Relaxed surfaces of SiC (Pa-3)

Miller indices refer to the conventional cell with roughly a = 5.3 Å. A slab's termination, or an adsorbate's site, needn't be the most stable one. Unless it was free, the lattice is the bulk crystal's, which may come from another functional.

A (111) slab (32 C and 32 Si atoms), relaxed in r2SCAN with the first 24 atoms held:
64
Lattice="7.6723 0 0 3.8362 6.6444 0 0 0 25.6448" pbc="T T F"
C 3.836 2.215 10.65
Si 5.047 0.699 10.981
Si 1.918 1.924 10.981
Si 4.543 4.021 10.981
C 1.918 0.215 11.585
C 6.527 1.553 11.585
C 3.064 4.876 11.585
Si 0 0 11.97
Si 7.672 4.43 12.136
C 8.818 2.876 12.52
C 5.754 4.214 12.52
C 8.445 6.198 12.52
Si 3.129 0.408 13.124
Si 5.754 2.506 13.124
Si 2.625 3.73 13.124
C 3.836 2.215 13.456
C 0 0 13.782
Si 8.379 1.807 14.113
Si 5.047 5.129 14.113
Si 9.59 6.354 14.113
C 6.9 2.661 14.717
C 9.59 4.645 14.717
C 6.527 5.983 14.717
Si 7.672 4.43 15.102
C 7.672 4.43 6.943
Si 9.188 3.407 6.955
Si 6.028 3.629 6.955
Si 7.8 6.254 6.955
C 0 0 7.437
Si 5.923 0.537 7.733
Si 1.339 1.247 7.733
Si 4.246 4.861 7.733
C 3 0.518 8.295
C 5.724 2.339 8.295
C 2.785 3.788 8.295
Si 3.836 2.215 8.792
Si 0 0 9.375
C 8.454 1.697 9.497
C 4.914 5.119 9.497
C 9.648 6.473 9.497
Si 6.962 2.655 9.875
Si 9.564 4.702 9.875
Si 6.49 5.932 9.875
C 7.672 4.43 10.238
Si 3.836 2.215 15.363
C 4.974 0.657 15.766
C 1.918 2.009 15.766
C 4.617 3.979 15.766
Si 1.807 0.237 16.14
Si 6.563 1.446 16.14
Si 3.138 4.961 16.14
C 0 0 16.293
C 7.672 4.43 16.924
Si 8.658 2.907 17.35
Si 5.86 4.337 17.35
Si 8.498 6.045 17.35
C 6.903 1.894 17.975
C 10.253 5.032 17.975
C 5.86 6.364 17.975
Si 0 0 18.15
C 3.326 0.413 18.238
C 5.652 2.673 18.238
C 2.531 3.558 18.238
Si 3.836 2.215 18.479

A (211) slab (40 C and 40 Si atoms), relaxed in r2SCAN:
80
Lattice="7.6723 0 0 0 9.3966 0 0 0 23.9775" pbc="T T F"
C 7.339 3.784 6.931
Si 2.941 4.633 6.919
C 2.429 9.364 7.135
Si 7.208 8.604 7.229
Si 4.192 0.506 7.291
C 4.568 5.231 7.267
C 0.993 0.48 7.445
C 5.418 8.52 7.365
Si 0.746 5.142 7.536
Si 0.667 2.414 7.61
C 2.336 3.097 7.609
Si 5.692 3.809 7.634
C 0.407 7.059 7.625
Si 2.163 7.664 7.697
C 4.901 2.089 8.13
Si 4.855 6.846 8.179
Si 3.356 2.65 9.041
C 3.253 7.281 9.095
C 0.075 2.133 9.449
C 1.002 5.193 9.423
Si 1.064 0.552 9.469
Si 0.014 6.822 9.498
Si 5.927 1.665 9.672
C 5.856 6.46 9.76
Si 5.677 4.618 9.915
C 3.809 4.25 10.018
C 2.705 1.087 10.092
Si 2.616 5.725 10.114
Si 3.807 8.899 10.071
C 5.648 9.333 10.166
Si 0.67 3.633 10.485
C 0.727 8.33 10.455
C 6.883 4.2 11.402
C 4.976 2.073 11.483
Si 6.947 8.906 11.454
Si 5.056 6.797 11.572
Si 3.806 3.662 11.714
C 3.755 8.275 11.791
Si 1.952 1.505 11.959
C 1.912 3.307 12.009
C 1.924 6.089 11.968
Si 1.884 7.892 12.018
C 0.081 1.122 12.187
Si 0.03 5.735 12.264
Si 6.452 2.599 12.405
Si 4.562 0.49 12.523
C 6.533 7.324 12.494
C 4.626 5.197 12.575
C 3.11 1.067 13.522
Si 3.166 5.763 13.492
C 5.86 0.064 13.812
Si 0.029 0.498 13.906
Si 1.22 3.672 13.863
C 1.131 8.309 13.885
C 0.027 5.147 13.96
Si 5.832 4.779 14.063
C 5.652 2.936 14.217
Si 5.581 7.731 14.306
Si 3.822 2.574 14.48
C 3.761 7.264 14.528
Si 2.773 8.844 14.509
C 2.834 4.203 14.555
C 0.583 2.115 14.882
Si 0.48 6.746 14.937
Si 6.654 2.551 15.798
C 6.608 7.308 15.848
Si 1.673 1.732 16.281
Si 5.816 5.588 16.343
C 3.429 2.338 16.352
Si 3.09 4.255 16.441
C 1.5 6.3 16.369
Si 3.169 6.982 16.367
C 2.843 8.917 16.533
C 6.09 0.876 16.612
Si 4.301 0.793 16.749
C 6.94 4.166 16.71
Si 7.317 8.89 16.687
C 1.407 0.033 16.843
C 4.17 5.613 17.047
Si 0.895 4.764 17.058

A (210) slab (40 C and 40 Si atoms), relaxed in r2SCAN:
80
Lattice="5.4251 0 0 0 12.131 0 0 0 25.5984" pbc="T T F"
C 0.702 2.665 7.256
C 2.011 8.731 7.256
Si 2.012 3.825 7.748
C 2.012 5.729 7.679
Si 0.701 9.89 7.748
C 0.701 11.794 7.679
Si 1.65 1.211 7.775
Si 1.062 7.277 7.775
Si 4.396 3.025 7.855
Si 3.742 9.091 7.855
Si 3.639 6.016 8.472
Si 4.499 12.082 8.472
C 3.469 1.422 8.573
C 4.669 7.488 8.573
C 4.635 4.565 9.047
C 3.503 10.631 9.047
C 0.835 0.312 9.321
C 1.877 6.377 9.321
C 1.954 3.54 9.662
C 0.758 9.605 9.662
Si 0.848 4.923 10.047
Si 1.865 10.988 10.047
Si 0.868 2.086 10.268
Si 1.845 8.152 10.268
Si 3.604 4.053 10.476
Si 4.534 10.118 10.476
Si 3.547 1.164 10.739
Si 4.591 7.23 10.739
C 4.626 2.554 11.179
C 3.512 8.619 11.179
C 3.547 5.733 11.484
C 4.59 11.799 11.484
C 1.882 1.546 11.683
C 0.83 7.612 11.683
C 0.801 4.727 11.999
C 1.911 10.792 11.999
Si 0.846 0.067 12.429
Si 1.867 6.133 12.429
Si 1.857 3.239 12.702
Si 0.856 9.305 12.702
Si 4.569 5.252 12.897
Si 3.568 11.318 12.897
Si 4.579 2.359 13.169
Si 3.558 8.424 13.169
C 3.514 3.765 13.599
C 4.624 9.83 13.599
C 3.543 0.88 13.916
C 4.595 6.946 13.916
C 0.835 2.758 14.114
C 1.878 8.824 14.114
C 1.914 5.938 14.419
C 0.799 12.003 14.419
Si 1.878 1.262 14.859
Si 0.834 7.327 14.859
Si 0.892 4.439 15.122
Si 1.821 10.505 15.122
Si 4.557 0.34 15.33
Si 3.58 6.406 15.33
Si 3.56 3.569 15.551
Si 4.577 9.634 15.551
C 4.667 4.952 15.936
C 3.471 11.018 15.936
C 4.59 2.115 16.277
C 3.548 8.18 16.277
C 1.922 3.926 16.551
C 0.791 9.992 16.551
C 1.956 1.004 17.025
C 0.756 7.07 17.025
Si 0.926 2.475 17.126
Si 1.786 8.541 17.126
Si 1.683 5.467 17.743
Si 1.029 11.532 17.743
Si 3.775 1.215 17.824
Si 4.363 7.281 17.824
C 4.724 2.763 17.92
Si 4.724 4.667 17.85
C 3.414 8.828 17.92
Si 3.414 10.732 17.85
C 3.414 5.826 18.343
C 4.723 11.892 18.343

A (201) slab (40 C and 40 Si atoms), relaxed in r2SCAN:
80
Lattice="5.4251 0 0 0 12.131 0 0 0 25.7223" pbc="T T F"
C 3.392 8.827 7.336
Si 0.468 11.467 7.267
Si 4.985 2.212 7.544
C 0.492 6.7 7.52
C 1.152 1.076 7.588
Si 4.164 7.254 7.586
Si 1.698 9.465 7.611
C 4.886 3.93 7.905
Si 2.692 2.104 8.016
C 1.064 7.805 8.092
Si 0.815 5.004 8.446
C 4.728 11.255 8.552
C 2.039 3.648 8.855
Si 3.829 9.76 8.862
C 3.512 6.342 9.071
Si 3.704 4.433 9.182
C 2.012 10.431 9.244
Si 1.808 0.195 9.31
C 3.275 1.34 9.689
Si 1.971 7.235 9.704
Si 4.506 0.08 10.091
C 0.842 5.897 10.169
C 4.72 8.82 10.284
Si 0.841 2.847 10.36
Si 4.622 6.854 10.468
C 0.74 0.87 10.592
Si 0.914 9.73 10.74
C 4.618 3.755 10.787
Si 3.503 2.405 11.283
C 1.98 8.361 11.287
C 3.487 11.28 11.508
Si 1.875 5.209 11.626
Si 3.632 9.322 11.687
C 1.876 3.286 11.797
C 3.554 6.181 11.987
Si 1.821 0.07 12.064
Si 4.603 4.78 12.473
C 0.787 10.776 12.476
C 4.58 1.57 12.702
Si 0.891 7.667 12.811
Si 4.535 11.743 12.911
C 0.845 5.709 13.021
Si 0.822 2.498 13.25
C 4.638 8.634 13.246
C 1.871 1.097 13.735
Si 3.604 7.209 13.658
C 3.549 3.992 13.925
Si 1.793 10.088 14.035
Si 3.55 2.069 14.096
C 1.938 8.129 14.214
Si 1.923 4.873 14.439
C 3.445 11.048 14.435
C 0.807 3.523 14.935
Si 4.511 9.68 14.982
C 4.686 6.408 15.13
Si 0.803 0.425 15.255
Si 4.584 4.432 15.363
C 0.705 10.59 15.438
C 4.584 1.381 15.553
Si 0.919 7.199 15.632
Si 3.455 0.044 16.018
C 2.15 5.939 16.033
Si 3.617 7.084 16.413
Si 1.721 2.846 16.54
C 3.413 8.979 16.478
C 1.913 0.936 16.651
C 3.386 3.631 16.868
Si 1.596 9.65 16.86
C 0.697 8.154 17.17
Si 4.61 2.275 17.277
C 4.361 11.605 17.631
Si 2.734 5.174 17.706
C 0.539 3.348 17.818
Si 1.261 0.024 18.136
C 4.273 6.203 18.135
Si 3.728 9.945 18.111
C 4.933 0.579 18.202
Si 0.44 5.067 18.178
C 2.033 10.583 18.386
Si 4.957 7.943 18.455
